Relaxed point defects in PrSrInS4 (Pnma)

Each is one defect in a periodic cell, named by the atoms that it adds and removes. Nearby atoms may have rearranged, and its site needn't be the most stable one. Unless it was free, the lattice is the bulk crystal's, which may come from another functional.

Sr in place of one In atom (In11Pr12S48Sr13, charge -1), relaxed in r2SCAN+rVV10:
84
Lattice="11.6101 0 0 0 11.8966 0 0 0 14.5097" pbc="T T T"
S 1.59 6.93 0.227
S 1.678 3.105 0.375
S 1.668 10.748 0.361
S 4.888 10.901 1.347
S 4.89 2.977 1.351
S 4.871 6.939 1.356
Sr 7.075 0.99 1.452
Sr 7.044 4.955 1.498
Sr 7.044 8.921 1.496
In 10.919 2.972 1.596
In 10.92 6.935 1.582
In 10.915 10.898 1.599
Pr 3.037 4.954 2.247
Pr 3.068 0.991 2.25
Pr 3.038 8.92 2.251
S 0.195 0.985 2.946
S 8.675 2.978 2.901
S 8.67 6.939 2.881
S 8.67 10.897 2.902
S 0.136 4.965 2.979
S 0.138 8.904 2.978
S 5.953 0.991 4.275
S 5.964 4.959 4.298
S 5.962 8.919 4.294
S 2.886 2.974 4.4
S 2.869 6.937 4.402
S 2.885 10.904 4.402
Pr 8.81 0.987 5.032
Pr 8.83 4.956 5.022
Pr 8.827 8.917 5.024
Sr 1.219 0.989 5.748
In 5.136 2.97 5.672
Sr 1.216 4.955 5.747
In 5.114 6.94 5.67
Sr 1.217 8.919 5.746
In 5.137 10.909 5.67
S 10.666 2.966 5.892
S 10.659 6.937 5.91
S 10.666 10.904 5.893
S 7.417 2.971 6.995
S 7.395 6.94 7.008
S 7.414 10.914 6.996
S 4.222 0.989 7.462
S 4.206 4.963 7.46
S 4.206 8.913 7.464
S 0.954 0.99 8.614
S 0.958 4.969 8.602
S 0.957 8.915 8.6
In 6.489 0.991 8.833
Sr 10.396 2.991 8.765
In 6.483 4.976 8.803
Sr 10.401 6.942 8.769
In 6.481 8.898 8.803
Sr 10.394 10.888 8.765
Pr 2.812 2.973 9.467
Pr 2.781 6.943 9.484
Pr 2.815 10.906 9.467
S 8.74 0.991 10.102
S 8.703 4.979 10.085
S 8.7 8.899 10.084
S 5.668 3.003 10.169
S 5.615 6.936 10.189
S 5.671 10.876 10.166
S 3.112 0.99 11.477
S 11.359 3.13 11.524
S 11.355 10.751 11.521
S 2.918 4.955 11.638
S 11.433 6.947 11.561
S 2.916 8.922 11.639
Pr 8.588 2.984 12.264
Pr 8.592 6.942 12.269
Pr 8.589 10.894 12.263
In 0.662 4.988 12.936
In 0.664 8.902 12.947
Sr 4.59 2.977 12.981
Sr 4.568 6.939 12.999
Sr 4.592 10.9 12.977
Sr 0.739 0.99 13.068
S 6.721 0.99 13.081
S 6.749 4.968 13.136
S 6.747 8.91 13.135
S 9.99 4.973 14.31
S 9.984 8.901 14.315
S 9.788 0.989 14.445

Pr in place of one S atom (In12Pr13S47Sr12, charge +1), loosely relaxed in r2SCAN+rVV10:
84
Lattice="11.6101 0 0 0 11.8966 0 0 0 14.5097" pbc="T T T"
S 1.54 3 0.215
S 1.557 7.018 0.248
S 1.629 10.946 0.206
Sr 7.207 1.154 1.22
S 4.835 7.025 1.331
S 4.886 2.936 1.422
Sr 7.076 8.915 1.436
In 10.922 10.956 1.513
S 4.97 11.065 1.459
In 10.902 3.072 1.586
Sr 6.957 5.046 1.583
In 10.96 6.97 1.607
Pr 2.819 1.071 2.086
Pr 2.959 5.003 2.165
Pr 2.953 8.976 2.178
S 8.739 6.993 2.825
S 8.639 3.051 2.865
S 8.469 11.057 2.931
S 0.023 1.028 2.965
S 0.136 4.995 2.993
S 0.068 9.024 2.961
S 2.873 3.015 4.208
S 2.874 6.981 4.219
S 2.939 11 4.213
S 6.116 8.678 4.302
Pr 5.786 11.312 4.272
S 6.121 5.075 4.394
Pr 9.244 1.13 4.949
Pr 8.984 5.005 4.997
Pr 8.949 8.98 4.983
In 5.49 2.698 5.06
Sr 1.46 1.049 5.823
Sr 1.446 5.029 5.817
In 5.05 6.849 5.793
Sr 1.323 8.944 5.76
S 10.873 10.941 5.794
S 10.902 3.085 5.872
S 10.752 6.985 5.867
S 7.687 11.471 6.709
In 4.894 10.513 6.995
S 7.627 3.2 7.116
S 7.459 7.255 7.161
S 3.72 8.291 7.425
S 4.149 4.872 7.506
S 3.967 1.044 7.724
In 6.547 1.117 8.648
Sr 10.27 10.974 8.619
S 0.81 1.068 8.66
Sr 10.285 3.028 8.71
S 0.857 4.963 8.656
Sr 10.32 6.953 8.717
S 0.8 8.994 8.673
In 6.417 4.823 8.764
In 6.661 8.547 9.193
Pr 2.742 3.009 9.513
Pr 2.594 6.916 9.613
S 5.504 10.686 9.669
Pr 2.49 10.979 9.661
S 8.691 0.97 10.117
S 5.673 2.911 10.244
S 8.674 5.03 10.17
S 5.521 6.713 10.27
S 8.86 8.948 10.253
S 11.388 2.983 11.544
S 11.507 10.945 11.524
S 11.466 6.971 11.552
S 2.936 1.028 11.717
S 2.896 4.927 11.748
S 2.925 8.939 11.714
Pr 8.53 3.006 12.174
Pr 8.682 10.94 12.309
Pr 8.641 6.92 12.351
In 0.663 1.046 12.9
In 0.627 4.961 12.901
In 0.676 8.944 12.937
S 6.712 0.939 12.979
Sr 4.612 2.994 13.031
Sr 4.588 6.937 13.013
Sr 4.585 10.904 13.027
S 6.752 8.963 13.065
S 6.77 4.957 13.227
S 9.978 0.984 14.296
S 10.025 4.98 14.272
S 9.998 9.025 14.295

Pr in place of one S atom (In12Pr13S47Sr12, charge +3), relaxed in r2SCAN+rVV10:
84
Lattice="11.6101 0 0 0 11.8966 0 0 0 14.5097" pbc="T T T"
S 1.619 2.952 0.195
S 1.548 10.893 0.207
S 1.552 6.89 0.267
Sr 7.22 0.863 1.151
Sr 7.061 4.963 1.423
S 4.839 6.867 1.364
S 4.891 10.977 1.413
S 4.969 2.806 1.476
In 10.913 2.937 1.504
In 10.95 6.947 1.611
Sr 6.949 8.875 1.559
In 10.89 10.832 1.552
Pr 2.823 0.933 2.033
Pr 2.936 4.912 2.166
Pr 2.982 8.882 2.162
S 8.708 6.915 2.815
S 8.44 2.822 2.922
S 8.609 10.881 2.863
S 0.056 0.954 2.952
S 0.022 4.872 2.961
S 0.134 8.93 2.997
S 2.918 2.897 4.187
S 2.875 6.9 4.236
Pr 5.72 2.428 4.327
S 6.113 5.056 4.29
S 3.011 10.89 4.266
S 6.061 8.775 4.397
Pr 9.348 0.901 4.877
Pr 8.964 4.904 4.933
Pr 8.989 8.901 4.941
In 5.052 6.85 5.75
Sr 1.462 0.955 5.762
S 10.888 2.976 5.803
Sr 1.316 4.959 5.77
Sr 1.387 8.844 5.792
S 10.714 6.914 5.861
In 5.029 10.488 5.872
S 10.889 10.809 5.887
S 7.645 2.321 6.629
In 4.893 3.385 6.991
S 7.492 10.636 7.003
S 4.287 0.602 7.211
S 7.363 6.614 7.193
S 3.675 5.533 7.509
S 4.127 8.829 7.53
In 6.618 0.817 8.621
S 0.954 1.012 8.602
Sr 10.267 2.941 8.611
S 0.722 4.972 8.686
Sr 10.282 6.98 8.703
S 0.878 8.984 8.651
Sr 10.345 10.924 8.713
In 6.493 8.935 8.821
In 6.584 5.264 9.225
Pr 2.781 10.924 9.491
S 5.422 3.072 9.606
Pr 2.405 3.081 9.75
Pr 2.528 6.993 9.673
S 8.708 1.029 10.087
S 8.816 4.949 10.226
S 8.703 8.908 10.155
S 5.664 10.938 10.173
S 5.482 7.126 10.301
S 11.514 2.984 11.519
S 11.456 6.964 11.545
S 11.395 10.96 11.531
S 2.953 1.002 11.673
S 2.889 9.005 11.731
S 2.909 5.002 11.78
Pr 8.551 10.912 12.185
Pr 8.687 2.983 12.303
Pr 8.626 6.979 12.352
In 0.69 0.982 12.895
S 6.717 1.076 12.913
In 0.621 8.979 12.892
Sr 4.582 2.999 13.045
S 6.737 4.938 13.049
In 0.641 4.997 12.968
Sr 4.62 10.927 13.007
Sr 4.578 6.999 13.051
S 6.776 8.96 13.202
S 9.997 1.045 14.296
S 9.977 4.899 14.284
S 10.025 8.942 14.278

Pr in place of one S atom (In12Pr13S47Sr12, charge +5), relaxed in r2SCAN+rVV10:
84
Lattice="11.6101 0 0 0 11.8966 0 0 0 14.5097" pbc="T T T"
S 1.537 2.993 0.165
S 1.482 6.943 0.248
S 1.54 10.883 0.165
S 4.791 6.939 1.235
S 4.802 2.968 1.445
Sr 6.993 4.963 1.426
Sr 6.995 8.919 1.423
S 4.808 10.914 1.442
In 10.88 2.999 1.59
In 10.878 10.88 1.59
Sr 6.865 0.994 1.695
In 10.951 6.944 1.667
Pr 2.857 0.987 2.069
Pr 2.91 5.009 2.127
Pr 2.928 8.876 2.145
S 8.626 2.954 2.844
S 8.681 6.941 2.751
S 8.623 10.928 2.849
S 0.06 0.988 2.905
S 0.068 4.928 3.008
S 0.08 8.957 3.007
S 2.737 2.987 4.209
S 6.095 5.154 4.179
S 6.073 8.719 4.168
S 2.781 10.895 4.238
S 2.857 6.936 4.321
S 5.856 1.009 4.836
Pr 8.941 4.954 4.916
Pr 8.925 8.918 4.912
Pr 8.901 1 5.001
In 4.932 3.372 5.266
In 4.975 10.503 5.329
Sr 1.185 0.982 5.594
In 5.046 6.933 5.688
Sr 1.255 4.956 5.779
Sr 1.253 8.926 5.778
S 10.727 2.928 5.919
S 10.699 6.942 5.855
S 10.702 10.948 5.928
S 7.433 10.74 6.93
S 7.505 3.148 6.957
S 7.416 6.944 7.008
S 4.203 4.85 7.308
S 4.183 8.967 7.327
Pr 5.794 1.025 7.711
S 2.94 0.994 7.859
S 0.796 4.949 8.629
S 0.785 8.943 8.629
Sr 10.09 3.079 8.694
In 6.535 5.047 8.668
Sr 10.229 6.939 8.705
In 6.517 8.817 8.683
Sr 10.075 10.795 8.698
Pr 2.564 6.948 9.55
Pr 2.484 3.06 9.734
Pr 2.475 10.827 9.736
S 5.369 2.981 9.944
S 5.36 10.906 9.912
S 5.449 6.924 10.008
S 8.623 4.963 10.188
S 8.614 8.91 10.186
S 8.735 0.989 10.292
In 6.349 0.984 10.875
S 11.553 2.909 11.391
S 11.551 10.974 11.391
S 11.451 6.946 11.493
S 2.942 0.993 11.729
S 2.912 5.04 11.711
S 2.917 8.844 11.708
Pr 8.625 6.937 12.314
Pr 8.811 3.044 12.447
Pr 8.812 10.836 12.451
In 0.665 4.98 12.911
Sr 4.726 6.94 12.891
In 0.67 8.902 12.915
In 0.674 0.993 12.982
Sr 4.485 3.074 13.124
S 6.776 4.881 13.064
S 6.774 9 13.059
Sr 4.482 10.808 13.125
S 6.724 0.99 13.254
S 10.041 4.93 14.235
S 10.04 8.947 14.238
S 10.01 0.99 14.258

Pr in place of one S atom (In12Pr13S47Sr12, charge -1), loosely relaxed in r2SCAN+rVV10:
84
Lattice="11.6101 0 0 0 11.8966 0 0 0 14.5097" pbc="T T T"
S 1.55 3.012 0.23
S 1.555 10.875 0.225
S 1.531 6.94 0.312
S 4.805 2.961 1.372
S 4.802 6.934 1.369
S 4.804 10.92 1.366
In 10.869 3.076 1.482
Sr 6.968 4.954 1.497
Sr 6.959 8.924 1.508
In 10.873 10.812 1.482
Sr 6.927 0.989 1.557
In 11.022 6.95 1.717
Pr 2.874 0.99 2.129
Pr 2.979 4.934 2.269
Pr 2.999 8.943 2.286
S 11.582 0.994 2.741
S 8.723 6.943 2.712
S 8.666 3.001 2.775
S 8.666 10.873 2.777
S 0.136 4.919 3.036
S 0.156 8.975 3.03
S 2.825 2.864 4.304
S 6.051 5.175 4.256
S 6.012 8.747 4.27
S 2.833 11.022 4.32
S 6.221 0.984 4.44
S 2.857 6.927 4.396
Pr 8.912 0.99 4.839
Pr 8.929 5.014 4.951
Pr 8.9 8.865 4.965
Sr 0.867 0.979 5.359
S 10.681 2.996 5.844
In 5.616 3.345 5.828
In 5.038 6.94 5.847
S 10.666 10.874 5.848
Sr 1.347 4.905 5.862
S 10.752 6.943 5.868
Sr 1.344 8.967 5.855
In 5.542 10.546 5.886
Pr 3.969 1.036 6.327
S 7.355 6.938 7.092
S 7.849 3.526 7.163
S 7.819 10.355 7.173
S 3.979 5.071 7.645
S 3.984 8.715 7.606
S 1.632 1.002 8.166
In 6.399 0.987 8.545
Sr 10.309 2.993 8.716
S 0.791 5 8.695
Sr 10.189 6.94 8.696
S 0.793 8.891 8.693
Sr 10.294 10.88 8.715
In 6.457 4.956 8.896
In 6.457 8.898 8.899
Pr 2.664 6.94 9.579
Pr 2.635 3.146 9.743
Pr 2.616 10.754 9.751
S 8.664 0.988 10.081
S 5.427 10.878 10.13
S 5.448 2.989 10.155
S 8.734 4.95 10.243
S 8.73 8.927 10.248
S 5.616 6.93 10.253
S 11.541 2.943 11.455
S 11.453 6.941 11.534
S 11.548 10.94 11.45
S 2.908 0.994 11.735
S 2.91 5.026 11.832
S 2.91 8.858 11.827
Pr 8.632 2.946 12.269
Pr 8.62 6.939 12.315
Pr 8.64 10.933 12.276
In 0.635 4.967 12.939
In 0.64 8.913 12.941
In 0.676 0.993 12.963
Sr 4.641 2.974 13.004
Sr 4.676 6.943 13.037
Sr 4.642 10.907 12.997
S 6.772 0.988 13.162
S 6.777 4.929 13.156
S 6.78 8.955 13.162
S 10 0.991 14.129
S 10.006 4.9 14.215
S 10.014 8.983 14.219

Pr in place of one S atom (In12Pr13S47Sr12, charge -3), loosely relaxed in r2SCAN+rVV10:
84
Lattice="11.6101 0 0 0 11.8966 0 0 0 14.5097" pbc="T T T"
S 1.503 3.021 0.278
S 1.483 6.943 0.315
S 1.518 10.862 0.273
S 4.803 2.95 1.152
S 4.836 6.941 1.311
Sr 7.034 0.998 1.428
S 4.859 10.924 1.358
Sr 6.934 4.939 1.523
In 10.941 3.097 1.599
Sr 6.966 8.913 1.559
In 10.88 10.842 1.597
In 10.918 6.979 1.698
Pr 2.949 1.014 2.101
Pr 2.984 4.948 2.181
Pr 2.958 8.938 2.181
S 8.716 3.014 2.71
S 8.651 6.922 2.796
S 8.669 10.871 2.792
S 0.059 1.002 2.877
S 0.134 5.008 3.036
S 0.121 8.943 3.052
S 2.884 2.957 4.13
S 6.346 1.018 4.197
S 2.919 6.993 4.204
S 2.849 10.926 4.173
S 6.04 4.726 4.303
S 6.016 8.899 4.352
Pr 9.131 1.067 4.793
Pr 9.032 4.966 4.943
Pr 8.958 8.893 5.013
Sr 1.304 1.011 5.525
In 5.309 6.773 5.496
In 5.275 11.032 5.556
S 10.998 3.024 5.76
Sr 1.46 5.007 5.792
S 10.874 6.972 5.843
In 5.184 2.715 5.853
Sr 1.455 8.943 5.898
S 10.804 10.942 5.861
S 7.671 6.817 6.725
S 8.036 2.931 6.763
S 7.746 10.37 7.209
S 3.865 5.787 7.3
S 3.776 9.372 7.982
Pr 4.263 0.42 8.188
S 1.345 0.923 8.406
In 7.101 1.174 8.422
Sr 10.351 3.023 8.606
In 6.298 4.915 8.551
Sr 10.1 6.887 8.64
S 0.818 5.029 8.657
S 0.652 8.809 8.734
Sr 10.265 10.845 8.678
In 6.307 9.119 8.966
Pr 2.713 6.981 9.537
S 4.949 2.795 9.806
Pr 2.257 3.076 9.958
Pr 2.211 10.648 10.081
S 8.944 1.033 10.196
S 8.726 4.861 10.24
S 5.597 7.038 10.165
S 8.671 8.926 10.228
S 5.53 11.079 10.334
S 11.405 6.931 11.543
S 11.481 2.96 11.592
S 11.389 10.87 11.583
S 2.789 0.958 11.922
S 2.877 5.073 11.857
S 2.873 8.804 11.979
Pr 8.593 6.912 12.23
Pr 8.708 2.995 12.338
Pr 8.556 10.9 12.274
Sr 4.699 2.979 12.775
In 0.614 5.025 13.011
Sr 4.738 6.92 12.978
In 0.56 8.834 13.043
In 0.583 0.959 13.104
S 6.767 1.042 13.06
S 6.788 4.915 13.137
Sr 4.619 10.907 13.06
S 6.76 8.946 13.201
S 9.917 0.917 14.241
S 9.982 4.945 14.268
S 9.939 8.926 14.288

Pr in place of one S atom (In12Pr13S47Sr12, charge +2, atomic moments summing to 0.6 μB), loosely relaxed in r2SCAN+rVV10:
84
Lattice="11.6101 0 0 0 11.8966 0 0 0 14.5097" pbc="T T T"
S 1.552 3.005 0.218
S 1.628 10.952 0.209
S 1.564 7.012 0.258
Sr 7.218 1.154 1.208
S 4.887 2.944 1.431
S 4.828 7.018 1.356
Sr 7.08 8.902 1.419
S 4.95 11.056 1.436
In 10.923 10.957 1.51
In 10.91 3.07 1.576
Sr 6.963 5.051 1.581
In 10.958 6.976 1.598
Pr 2.806 1.085 2.079
Pr 2.955 5.004 2.181
Pr 2.928 8.952 2.175
S 8.649 3.052 2.848
S 8.738 6.996 2.816
S 8.447 11.044 2.929
S 0.001 1.025 2.979
S 0.128 4.995 3.004
S 0.059 9.032 2.975
S 2.924 3.004 4.236
S 2.927 10.992 4.223
Pr 5.74 11.261 4.195
S 2.871 6.978 4.267
S 6.1 8.652 4.331
S 6.135 5.07 4.41
In 5.571 2.653 4.775
Pr 9.145 1.132 4.959
Pr 9.007 5.014 4.965
Pr 8.946 8.965 4.987
Sr 1.421 1.054 5.796
Sr 1.429 5.004 5.82
In 5.021 6.835 5.818
Sr 1.303 8.961 5.777
S 10.803 10.965 5.828
S 10.872 3.066 5.851
S 10.75 6.983 5.887
S 7.544 11.279 6.672
S 7.588 3.122 7.084
In 5.001 10.62 7.129
S 7.406 7.189 7.193
S 3.797 8.482 7.435
S 4.061 1.057 7.613
S 4.099 5.031 7.604
S 0.851 1.049 8.637
In 6.564 1.23 8.685
Sr 10.3 3.014 8.698
S 0.866 4.954 8.661
Sr 10.333 6.939 8.727
S 0.809 8.968 8.678
Sr 10.314 10.952 8.666
In 6.437 4.884 8.756
In 6.677 8.556 9.237
Pr 2.738 3.005 9.512
Pr 2.628 6.918 9.592
S 5.559 10.742 9.712
Pr 2.506 10.947 9.657
S 8.696 0.964 10.095
S 5.636 2.977 10.24
S 8.685 5.013 10.154
S 5.546 6.739 10.323
S 8.881 8.944 10.259
S 11.391 2.968 11.541
S 11.52 10.939 11.526
S 11.461 6.956 11.556
S 2.949 1.023 11.696
S 2.888 4.931 11.734
S 2.927 8.933 11.717
Pr 8.536 3.007 12.178
Pr 8.625 6.91 12.341
Pr 8.685 10.932 12.323
In 0.678 1.039 12.902
In 0.623 4.948 12.897
In 0.675 8.928 12.935
S 6.71 0.943 12.959
Sr 4.6 2.997 13.035
Sr 4.57 6.931 13.038
Sr 4.584 10.904 13.011
S 6.749 8.965 13.063
S 6.766 4.949 13.234
S 9.981 0.979 14.287
S 10.026 4.975 14.276
S 10.005 9.023 14.297

Pr in place of one S atom (In12Pr13S47Sr12, charge +4, atomic moments summing to 0.6 μB), loosely relaxed in r2SCAN+rVV10:
84
Lattice="11.6101 0 0 0 11.8966 0 0 0 14.5097" pbc="T T T"
S 1.538 3.004 0.166
S 1.536 10.888 0.169
S 1.496 6.945 0.253
S 4.796 6.945 1.256
S 4.807 2.987 1.416
Sr 7.002 4.979 1.426
S 4.8 10.934 1.404
Sr 6.951 8.933 1.489
In 10.884 3.021 1.58
In 10.88 10.884 1.591
Sr 6.866 1.008 1.689
In 10.939 6.963 1.655
Pr 2.862 0.996 2.068
Pr 2.911 5.014 2.119
Pr 2.934 8.895 2.157
S 8.633 2.978 2.823
S 8.667 6.967 2.755
S 8.619 10.935 2.843
S 0.067 1.008 2.875
S 0.078 4.953 2.992
S 0.094 8.958 2.992
S 2.754 3.001 4.196
S 6.104 5.216 4.169
S 2.733 10.91 4.195
S 2.842 6.938 4.31
S 5.998 8.839 4.267
S 5.936 1.094 4.702
Pr 8.94 4.987 4.91
Pr 8.885 8.939 4.943
Pr 8.906 1.027 4.989
In 4.992 3.375 5.201
In 4.852 10.598 5.521
Sr 1.167 1 5.564
In 5.026 6.955 5.696
Sr 1.262 4.967 5.77
Sr 1.248 8.938 5.778
S 10.729 2.963 5.907
S 10.691 6.963 5.875
S 10.702 10.956 5.919
S 7.526 3.12 6.951
S 7.417 6.914 7.01
S 7.524 10.713 7.027
S 4.22 4.79 7.281
S 4.071 8.766 7.457
Pr 5.724 0.955 7.605
S 2.822 0.979 7.874
S 0.802 4.951 8.619
S 0.756 8.924 8.638
Sr 10.105 3.057 8.685
In 6.534 5.003 8.663
Sr 10.225 6.931 8.724
In 6.499 8.8 8.69
Sr 10.086 10.801 8.697
Pr 2.609 6.95 9.517
Pr 2.489 3.057 9.724
Pr 2.461 10.803 9.727
S 5.371 2.941 9.905
S 5.352 10.888 9.893
S 5.506 6.88 10.05
S 8.637 4.933 10.194
S 8.616 8.915 10.206
S 8.809 0.981 10.341
In 6.406 0.96 10.801
S 11.561 2.916 11.399
S 11.559 10.954 11.409
S 11.446 6.94 11.509
S 2.939 0.984 11.723
S 2.93 5.041 11.711
S 2.924 8.821 11.712
Pr 8.614 6.932 12.311
Pr 8.824 3.035 12.457
Pr 8.823 10.819 12.469
In 0.681 4.981 12.913
Sr 4.728 6.931 12.916
In 0.677 8.894 12.926
In 0.681 0.989 12.98
Sr 4.497 3.057 13.093
S 6.78 4.861 13.069
S 6.782 8.992 13.105
Sr 4.492 10.8 13.094
S 6.725 0.976 13.208
S 10.014 0.987 14.25
S 10.04 4.937 14.233
S 10.044 8.938 14.243

Pr in place of one S atom (In12Pr13S47Sr12, charge -2, atomic moments summing to 0.6 μB), loosely relaxed in r2SCAN+rVV10:
84
Lattice="11.6101 0 0 0 11.8966 0 0 0 14.5097" pbc="T T T"
S 1.501 3.023 0.263
S 1.489 6.944 0.313
S 1.524 10.866 0.259
S 4.795 2.956 1.153
S 4.834 6.947 1.342
Sr 7.03 1.004 1.423
S 4.854 10.924 1.363
Sr 6.938 4.941 1.521
In 10.931 3.085 1.59
Sr 6.969 8.923 1.559
In 10.887 10.845 1.59
In 10.911 6.974 1.693
Pr 2.942 1.015 2.096
Pr 2.98 4.951 2.181
Pr 2.959 8.944 2.199
S 8.709 3.014 2.726
S 8.643 6.931 2.809
S 8.675 10.884 2.798
S 0.052 1.001 2.871
S 0.129 5.003 3.031
S 0.121 8.943 3.044
S 2.851 2.965 4.132
S 6.329 1.008 4.197
S 2.852 10.943 4.196
S 6.021 4.714 4.3
S 2.908 6.993 4.258
S 6.033 8.875 4.365
Pr 9.07 1.073 4.819
Pr 8.991 4.975 4.957
Pr 8.953 8.907 5.008
Sr 1.26 1.024 5.514
In 5.27 6.754 5.488
In 5.281 11.003 5.553
In 5.119 2.692 5.818
S 10.915 3.025 5.785
Sr 1.445 4.994 5.799
S 10.834 6.969 5.845
Sr 1.41 8.971 5.875
S 10.778 10.959 5.854
S 7.914 3.117 6.906
S 7.58 6.768 6.856
S 7.769 10.364 7.195
S 4.009 5.597 7.357
S 3.806 9.313 7.956
Pr 4.264 0.415 8.154
S 1.359 0.933 8.393
In 7.123 1.139 8.434
Sr 10.356 3.027 8.629
S 0.825 5.036 8.649
In 6.367 4.986 8.629
Sr 10.111 6.897 8.648
S 0.679 8.796 8.717
Sr 10.286 10.833 8.682
In 6.322 9.107 8.939
Pr 2.73 6.972 9.527
S 5.088 2.896 9.739
Pr 2.324 3.095 9.91
Pr 2.237 10.642 10.062
S 8.961 1.021 10.197
S 8.648 4.863 10.18
S 5.637 7.005 10.172
S 8.672 8.927 10.226
S 5.524 11.066 10.311
S 11.399 6.924 11.538
S 11.5 2.978 11.552
S 11.416 10.87 11.581
S 2.887 5.069 11.84
S 2.819 0.972 11.873
S 2.886 8.786 11.953
Pr 8.585 6.926 12.246
Pr 8.711 2.987 12.335
Pr 8.569 10.896 12.28
Sr 4.71 2.981 12.775
In 0.622 5.02 13.008
Sr 4.728 6.911 13.01
In 0.573 8.826 13.041
In 0.602 0.982 13.08
S 6.775 1.039 13.052
S 6.791 4.913 13.128
Sr 4.617 10.905 13.055
S 6.756 8.941 13.197
S 9.931 0.936 14.226
S 9.978 4.943 14.257
S 9.944 8.922 14.286

In in place of one S atom (In13Pr12S47Sr12, charge +1), relaxed in r2SCAN+rVV10:
84
Lattice="11.6101 0 0 0 11.8966 0 0 0 14.5097" pbc="T T T"
S 1.546 2.961 0.212
S 1.578 6.924 0.244
S 1.529 10.875 0.203
Sr 7.074 0.946 1.318
S 4.824 10.921 1.314
S 4.861 2.956 1.359
S 4.837 6.926 1.401
Sr 7.006 4.988 1.529
Sr 6.97 8.923 1.526
In 10.874 2.953 1.565
In 10.935 6.949 1.588
In 10.862 10.863 1.558
Pr 2.792 0.952 1.994
Pr 2.941 4.936 2.168
Pr 3.016 8.926 2.22
S 8.7 6.981 2.835
S 8.58 2.939 2.862
S 8.61 10.922 2.872
S 0.016 0.945 2.981
S 0.078 4.927 2.97
S 0.161 8.941 2.965
In 5.212 1.566 3.983
S 2.86 2.87 4.155
S 5.98 9.009 4.344
S 6.129 5.122 4.366
S 2.908 6.929 4.356
S 2.965 10.927 4.376
Pr 9.013 1.012 4.952
Pr 8.96 4.959 4.965
Pr 8.859 8.93 5.006
Sr 1.34 4.922 5.736
In 5.161 7.015 5.67
Sr 1.331 0.971 5.773
S 10.811 2.948 5.834
Sr 1.272 8.908 5.756
S 10.73 6.935 5.873
S 10.712 10.89 5.896
In 4.997 10.727 5.953
In 5.384 3.287 6.078
S 7.365 11.23 6.789
S 7.438 7.106 7.123
S 7.739 3.2 7.166
S 4.217 5.048 7.544
S 4.186 8.843 7.531
S 4.136 0.823 7.585
S 0.925 0.975 8.63
S 0.951 4.938 8.598
S 0.939 8.903 8.627
Sr 10.383 2.977 8.722
Sr 10.376 6.924 8.731
In 6.515 0.92 8.833
Sr 10.399 10.89 8.758
In 6.577 4.96 8.918
In 6.478 8.743 8.965
Pr 2.747 2.94 9.522
Pr 2.741 10.89 9.543
Pr 2.717 6.905 9.576
S 8.751 0.97 10.109
S 5.629 2.931 10.135
S 8.753 8.899 10.139
S 8.787 4.97 10.196
S 5.679 10.806 10.164
S 5.599 6.844 10.299
S 11.458 2.96 11.532
S 11.474 6.931 11.543
S 11.458 10.892 11.546
S 2.932 0.969 11.677
S 2.915 4.919 11.692
S 2.921 8.888 11.692
Pr 8.594 10.876 12.25
Pr 8.615 2.958 12.268
Pr 8.616 6.924 12.326
In 0.656 0.984 12.901
In 0.652 4.946 12.925
In 0.665 8.908 12.935
S 6.737 0.965 13.028
Sr 4.623 2.955 12.973
Sr 4.611 10.862 12.968
Sr 4.577 6.907 13.061
S 6.768 4.922 13.167
S 6.763 8.895 13.163
S 9.965 0.995 14.272
S 10.01 4.941 14.273
S 10.009 8.922 14.275

In in place of one S atom (In13Pr12S47Sr12, charge +3), relaxed in r2SCAN+rVV10:
84
Lattice="11.6101 0 0 0 11.8966 0 0 0 14.5097" pbc="T T T"
S 1.589 3.018 0.212
S 1.597 10.859 0.215
S 1.6 6.935 0.265
Sr 7.347 0.99 1.172
S 4.866 6.936 1.401
S 4.905 2.767 1.49
Sr 7.022 4.954 1.525
Sr 7.024 8.923 1.525
S 4.91 11.113 1.489
In 10.874 3.02 1.563
In 10.959 6.941 1.618
In 10.88 10.854 1.568
Pr 2.641 0.991 1.914
Pr 3.046 4.945 2.25
Pr 3.057 8.935 2.255
S 8.613 2.953 2.883
S 8.691 6.94 2.868
S 8.615 10.922 2.885
S 0.002 0.989 2.981
S 0.178 4.929 2.972
S 0.193 8.948 2.975
In 5.398 0.987 3.768
S 3.02 2.846 4.347
S 5.947 4.931 4.33
S 5.929 8.95 4.322
S 3.023 11.041 4.345
S 2.878 6.937 4.38
Pr 8.943 0.992 4.993
Pr 8.849 4.953 5.019
Pr 8.84 8.926 5.024
In 5.13 6.939 5.658
Sr 1.258 0.992 5.768
Sr 1.26 4.939 5.764
Sr 1.261 8.939 5.766
S 10.709 2.976 5.877
S 10.684 6.941 5.873
S 10.705 10.9 5.878
In 5.05 3.204 5.985
In 5.046 10.671 5.989
S 7.418 2.892 6.891
S 7.413 10.995 6.884
S 7.359 6.946 7.069
S 4.279 0.995 7.341
S 4.165 5.013 7.535
S 4.159 8.871 7.543
S 0.969 0.992 8.628
S 0.929 4.957 8.631
S 0.927 8.92 8.633
Sr 10.394 2.976 8.736
Sr 10.373 6.939 8.733
Sr 10.396 10.903 8.737
In 6.519 0.995 8.806
In 6.467 5.032 8.918
In 6.463 8.844 8.924
Pr 2.717 2.992 9.585
Pr 2.686 6.939 9.605
Pr 2.712 10.887 9.589
S 8.747 0.988 10.067
S 5.608 2.981 10.134
S 8.723 4.965 10.101
S 8.722 8.913 10.102
S 5.606 10.903 10.127
S 5.569 6.937 10.286
S 11.472 2.999 11.53
S 11.477 10.885 11.531
S 11.448 6.944 11.552
S 2.956 0.991 11.7
S 2.919 4.95 11.717
S 2.917 8.925 11.718
Pr 8.609 2.988 12.212
Pr 8.613 10.89 12.215
Pr 8.587 6.94 12.29
In 0.668 0.995 12.839
S 6.751 0.989 12.959
Sr 4.617 2.975 13.034
In 0.662 4.986 12.953
In 0.663 8.898 12.956
Sr 4.616 10.901 13.033
Sr 4.584 6.938 13.055
S 6.762 4.936 13.167
S 6.764 8.943 13.167
S 10.033 0.992 14.251
S 10.014 4.945 14.297
S 10.016 8.94 14.3
